Relaxed structures from a DFT study of gaseous CFClBr; name: bromochlorofluoromethyl radical

They can include metastable forms and fragments. An ion may have rearranged or come apart. Learned potentials proposed many of the starting structures.

The neutral form of CFClBr (1 Br, 1 C, 1 Cl and 1 F atoms, doublet), relaxed in ωB97X-D3(BJ):
4
pbc="F F F"
C -0.189 -0.051 -0.223
F 0.667 -0.769 -0.938
Cl 0.117 1.627 -0.281
Br -0.595 -0.807 1.442

The cation of CFClBr (1 Br, 1 C, 1 Cl and 1 F atoms, charge +1, singlet), relaxed in ωB97X-D3(BJ):
4
pbc="F F F"
C 0.037 -0.022 -0.078
F 0.505 -0.766 -0.991
Cl 0.044 1.586 -0.339
Br -0.586 -0.798 1.408

The anion of CFClBr (1 Br, 1 C, 1 Cl and 1 F atoms, charge -1, singlet), relaxed in ωB97X-D3(BJ):
4
pbc="F F F"
C -0.205 -0.215 -0.555
F 1.112 -0.582 -0.553
Cl -0.084 1.67 -0.301
Br -0.823 -0.874 1.408
